Relaxed structures: Fddd Ag2SeO4(011) on Pnma SrZrO3(001)

1 cell of Ag2SeO4(011) on 1 of SrZrO3(001), with [100] along [100]; the film is strained by −1.1% and −2.2% in the plane and +2.8% along its normal. The learned potential PET-MAD placed the film on the substrate, for up to three pairs of terminations. DFT then relaxed up to 6 Å on each side of the interface, with the rest of the substrate held and the rest of the film rigid, and the same atoms of each slab alone.

The interface (24 Ag, 90 O, 12 Se, 14 Sr and 14 Zr atoms), relaxed in r2SCAN+rVV10:
154
Lattice="5.8258 0 0 0 8.203 0 0 0 57.6" pbc="T T F"
O 1.919 0.054 6.806
O 1.92 4.051 6.805
O 5.608 6.154 7.309
Sr 3.055 6.155 7.517
Sr 3.083 2.054 7.679
Zr 0.242 4.15 7.748
Zr 0.242 8.158 7.747
O 5.647 2.052 7.754
O 4.127 4.293 8.9
O 4.128 8.012 8.901
O 1.122 4.355 9.502
O 1.123 7.947 9.499
O 2.739 2.052 10.172
Zr 2.95 0.008 10.572
Sr 0.183 2.052 10.634
Zr 2.95 4.094 10.573
Sr 5.63 6.154 10.606
O 3.033 6.153 10.982
O 4.588 0.313 11.825
O 4.588 3.789 11.825
O 1.675 0.313 12.261
O 1.675 3.789 12.261
O 0.107 6.152 13.068
Zr 0 0 13.489
Sr 3.091 2.051 13.453
Zr 0 4.102 13.489
Sr 2.735 6.152 13.524
O 5.718 2.051 13.909
O 4.151 4.414 14.716
O 4.151 7.89 14.716
O 1.238 4.414 15.152
O 1.238 7.89 15.152
O 2.806 2.051 15.959
Sr 5.648 6.152 16.344
Zr 2.913 0 16.38
Sr 0.178 2.051 16.415
Zr 2.913 4.102 16.38
O 3.02 6.152 16.8
O 4.588 0.313 17.607
O 4.588 3.789 17.607
O 1.675 0.313 18.043
O 1.675 3.789 18.043
O 0.107 6.152 18.85
Sr 3.091 2.051 19.235
Zr 0 0 19.27
Zr 0 4.102 19.27
Sr 2.735 6.152 19.306
O 5.718 2.051 19.691
O 4.151 4.414 20.498
O 4.151 7.89 20.498
O 1.246 4.402 20.936
O 1.245 7.894 20.938
O 2.791 2.047 21.752
Sr 5.627 6.143 22.1
Zr 2.895 0.004 22.179
Sr 0.191 2.034 22.163
Zr 2.892 4.094 22.181
O 3.04 6.148 22.564
O 4.704 0.215 23.259
O 4.688 3.825 23.264
O 1.757 0.229 23.898
O 1.741 3.881 23.899
O 0.123 6.134 24.695
Zr 5.67 4.069 24.978
Sr 2.672 6.192 25.019
Zr 5.679 8.187 24.977
O 0.113 2.029 25.347
Sr 2.717 2.096 25.393
O 4.032 4.244 26.083
O 4.062 8.114 26.125
O 1.291 7.744 26.84
O 1.262 4.19 26.859
Ag 4.933 1.4 27.626
Ag 3.834 5.605 27.735
O 2.504 1.635 28.041
Se 1.837 0.135 28.276
Se 0.88 4.338 28.454
O 0.174 5.801 28.696
O 5.715 3.116 28.984
O 2.907 7.288 28.985
O 0.608 0.353 29.374
O 2.236 4.346 29.407
Ag 3.588 2.605 30.086
Ag 4.921 6.924 30.339
Ag 0.799 2.071 31.03
Ag 1.985 6.153 31.039
O 4.486 0.723 31.383
O 4.02 4.739 31.396
O 2.583 2.09 32.589
O 0.094 6.192 32.593
Se 3.538 0.748 32.746
Se 4.961 4.852 32.745
O 0.091 3.51 32.901
O 2.581 7.61 32.901
O 4.466 0.854 34.127
O 4.033 4.957 34.126
Ag 2.03 3.657 34.3
Ag 0.644 7.759 34.302
Ag 4.942 2.825 35.347
Ag 3.554 6.924 35.354
O 1.125 1.528 35.524
O 1.549 5.625 35.526
O 3.007 2.971 36.756
O 5.496 7.073 36.752
Se 2.048 1.632 36.908
Se 0.625 5.73 36.909
O 3.004 0.289 37.064
O 5.494 4.389 37.064
O 1.12 1.736 38.289
O 1.554 5.836 38.29
Ag 4.943 0.437 38.463
Ag 3.557 4.539 38.465
Ag 0.641 3.704 39.517
Ag 2.029 7.807 39.511
O 4.462 2.404 39.688
O 4.038 6.511 39.687
O 2.583 3.853 40.916
O 0.094 7.954 40.919
Se 3.538 2.51 41.072
Se 4.961 6.614 41.071
O 2.581 1.169 41.227
O 0.091 5.272 41.227
O 4.466 2.616 42.453
O 4.033 6.719 42.452
Ag 0.644 1.318 42.628
Ag 2.03 5.42 42.626
Ag 3.554 0.484 43.68
Ag 4.942 4.587 43.674
O 1.125 3.291 43.85
O 1.549 7.387 43.852
O 5.496 0.632 45.079
O 3.007 4.734 45.082
Se 2.048 3.394 45.234
Se 0.625 7.493 45.235
O 3.004 2.051 45.39
O 5.494 6.152 45.391
O 1.11 3.5 46.6
O 1.561 7.598 46.603
Ag 4.952 2.116 46.832
Ag 3.553 6.233 46.83
Ag 2.054 1.352 47.847
Ag 0.574 5.452 47.846
O 4.413 4.057 48.045
O 4.067 8.189 48.047
O 0.089 1.459 49.305
O 2.568 5.571 49.252
Se 3.53 4.238 49.448
Se 4.933 0.137 49.465
O 2.549 2.902 49.633
O 0.073 6.99 49.636
Ag 0.603 3.628 50.279
Ag 2.027 7.71 50.274
O 3.955 0.306 50.773
O 4.494 4.418 50.767

The strained slab of Fddd Ag2SeO4(011) alone (24 Ag, 48 O and 12 Se atoms), relaxed in r2SCAN+rVV10:
84
Lattice="5.8258 0 0 0 8.203 0 0 0 38.4" pbc="T T F"
O 0.868 7.903 7.415
O 1.407 3.744 7.457
Ag 4.77 0.512 7.934
Ag 3.367 4.515 7.929
O 2.795 1.218 8.577
O 5.306 5.249 8.603
Se 1.862 8.045 8.711
Se 0.483 3.936 8.799
O 2.873 6.742 8.805
O 5.391 2.585 9.073
O 1.015 8.125 10.144
O 1.405 4.168 10.164
Ag 4.772 6.828 10.332
Ag 3.344 2.721 10.369
Ag 0.582 1.911 11.385
Ag 1.968 6.092 11.365
O 4.385 0.587 11.591
O 3.956 4.686 11.597
O 2.51 2.034 12.809
O 0.021 6.135 12.812
Se 3.465 0.691 12.965
Se 4.888 4.795 12.964
O 0.018 3.453 13.12
O 2.508 7.553 13.12
O 4.393 0.797 14.346
O 3.96 4.9 14.345
Ag 1.957 3.601 14.519
Ag 0.571 7.702 14.521
Ag 4.869 2.768 15.567
Ag 3.481 6.868 15.573
O 1.052 1.472 15.743
O 1.476 5.568 15.745
O 2.934 2.915 16.975
O 5.423 7.016 16.972
Se 1.975 1.575 17.127
Se 0.552 5.674 17.128
O 2.931 0.233 17.283
O 5.421 4.333 17.284
O 1.047 1.68 18.508
O 1.48 5.78 18.509
Ag 4.87 0.38 18.682
Ag 3.484 4.482 18.684
Ag 0.568 3.647 19.736
Ag 1.956 7.75 19.73
O 4.389 2.348 19.908
O 3.965 6.454 19.906
O 2.51 3.796 21.135
O 0.021 7.897 21.138
Se 3.465 2.453 21.291
Se 4.888 6.558 21.29
O 2.508 1.113 21.447
O 0.018 5.215 21.446
O 4.393 2.559 22.672
O 3.96 6.662 22.671
Ag 0.571 1.262 22.847
Ag 1.957 5.363 22.845
Ag 3.481 0.427 23.899
Ag 4.869 4.53 23.893
O 1.052 3.234 24.069
O 1.476 7.33 24.071
O 5.423 0.576 25.298
O 2.934 4.677 25.301
Se 1.975 3.337 25.453
Se 0.552 7.436 25.454
O 2.931 1.995 25.609
O 5.421 6.095 25.61
O 1.036 3.444 26.819
O 1.488 7.541 26.822
Ag 3.48 6.176 27.049
Ag 4.879 2.059 27.051
Ag 1.98 1.295 28.066
Ag 0.501 5.395 28.065
O 4.34 4 28.264
O 3.994 8.133 28.267
O 0.016 1.402 29.524
O 2.495 5.514 29.471
Se 4.86 0.08 29.684
Se 3.457 4.181 29.667
O 2.476 2.845 29.852
O 0 6.933 29.855
Ag 0.53 3.571 30.499
Ag 1.954 7.653 30.494
O 3.882 0.25 30.993
O 4.42 4.361 30.986

The interface (24 Ag, 90 O, 12 Se, 14 Sr and 14 Zr atoms), relaxed in r2SCAN+rVV10:
154
Lattice="5.8258 0 0 0 8.203 0 0 0 57.6" pbc="T T F"
O 3.853 0.058 6.591
O 1.856 3.995 6.714
O 0.119 6.17 7.267
Sr 2.794 6.202 7.548
Sr 2.951 2.092 7.64
Zr 5.497 8.143 7.616
Zr 0.204 4.144 7.705
O 5.69 2.047 7.829
O 4.084 4.371 8.791
O 1.447 8.005 9.055
O 4.395 7.757 9.18
O 1.12 4.295 9.45
O 2.854 2.05 10.145
Sr 0.147 2.05 10.54
Zr 2.958 4.105 10.531
Sr 5.743 6.191 10.545
Zr 2.89 8.201 10.545
O 2.907 6.142 10.966
O 4.588 0.313 11.776
O 4.588 3.789 11.776
O 1.675 0.313 12.212
O 1.675 3.789 12.212
O 0.107 6.152 13.019
Zr 0 0 13.44
Sr 3.091 2.051 13.404
Zr 0 4.102 13.44
Sr 2.735 6.152 13.475
O 5.718 2.051 13.86
O 4.151 4.414 14.667
O 4.151 7.89 14.667
O 1.238 4.414 15.103
O 1.238 7.89 15.103
O 2.806 2.051 15.91
Zr 2.913 0 16.331
Zr 2.913 4.102 16.331
Sr 5.648 6.152 16.295
Sr 0.178 2.051 16.366
O 3.02 6.152 16.751
O 4.588 0.313 17.558
O 4.588 3.789 17.558
O 1.675 0.313 17.994
O 1.675 3.789 17.994
O 0.107 6.152 18.801
Zr 0 0 19.221
Sr 3.091 2.051 19.186
Zr 0 4.102 19.221
Sr 2.735 6.152 19.257
O 5.718 2.051 19.642
O 4.151 4.414 20.449
O 4.151 7.89 20.449
O 1.299 7.882 20.782
O 1.226 4.322 20.904
O 3.03 2.05 21.798
Zr 2.902 4.122 22.115
Zr 2.909 8.194 22.086
Sr 0.078 2.122 22.171
Sr 5.787 6.182 22.166
O 2.821 6.147 22.451
O 4.673 4.04 23.266
O 1.341 0.337 23.423
O 4.29 8.201 23.679
O 1.672 3.804 23.81
O 0.249 6.149 24.797
Sr 3.045 2.059 24.941
Sr 2.875 6.248 24.921
Zr 0.204 0.055 25.049
Zr 5.704 4.108 25.016
O 5.577 2.031 25.123
O 3.917 4.285 25.914
O 1.976 0.095 26.021
O 0.814 3.779 27.1
O 5.048 7.716 27.078
Ag 1.843 1.182 27.824
Ag 3.874 5.239 27.798
Se 4.84 0.073 28.618
O 4.094 1.539 28.568
Se 0.931 4.195 28.686
O 1.768 5.603 28.777
O 1.692 2.922 29.436
O 3.983 7.098 29.404
O 0.408 0.276 29.507
O 5.327 4.42 29.506
Ag 3.851 2.821 30.48
Ag 1.886 6.972 30.576
Ag 0.588 1.95 31.345
Ag 5.114 6.104 31.316
O 2.647 0.689 31.656
O 3.14 4.746 31.664
O 1.225 6.182 32.849
O 4.562 2.081 32.852
Se 3.602 0.741 33.005
Se 2.18 4.84 33.005
O 1.223 3.499 33.161
O 4.558 7.602 33.16
O 2.675 0.846 34.385
O 3.108 4.946 34.386
Ag 5.112 3.648 34.562
Ag 0.672 7.75 34.56
Ag 2.196 2.814 35.614
Ag 3.583 6.917 35.607
O 0.191 1.514 35.785
O 5.593 5.62 35.783
O 4.138 2.962 37.012
O 1.649 7.064 37.015
Se 5.093 1.619 37.169
Se 0.69 5.724 37.168
O 4.136 0.279 37.324
O 1.645 4.381 37.323
O 0.195 1.726 38.549
O 5.588 5.829 38.548
Ag 2.199 0.428 38.725
Ag 3.584 4.529 38.723
Ag 0.67 3.696 39.77
Ag 5.109 7.796 39.777
O 2.68 2.4 39.947
O 3.104 6.497 39.948
O 4.562 3.843 41.178
O 1.225 7.945 41.175
Se 3.602 2.504 41.331
Se 2.18 6.602 41.332
O 4.558 1.161 41.486
O 1.223 5.261 41.487
O 2.675 2.608 42.711
O 3.108 6.708 42.712
Ag 0.672 1.309 42.886
Ag 5.112 5.411 42.888
Ag 3.583 0.476 43.933
Ag 2.196 4.576 43.94
O 0.191 3.276 44.111
O 5.593 7.383 44.11
O 1.649 0.623 45.342
O 4.138 4.724 45.338
Se 5.093 3.382 45.495
Se 0.69 7.486 45.494
O 1.645 6.144 45.65
O 4.136 2.041 45.65
O 0.202 3.487 46.862
O 5.577 7.593 46.86
Ag 2.195 2.122 47.09
Ag 3.594 6.208 47.092
Ag 5.042 1.341 48.106
Ag 0.695 5.444 48.107
O 2.708 4.079 48.307
O 3.054 8.149 48.304
O 1.209 1.46 49.511
O 4.556 5.551 49.565
Se 2.171 0.127 49.707
Se 3.574 4.229 49.724
O 4.541 2.879 49.895
O 1.191 6.994 49.893
Ag 0.669 3.599 50.534
Ag 5.07 7.72 50.539
O 3.135 0.307 51.026
O 2.596 4.399 51.033
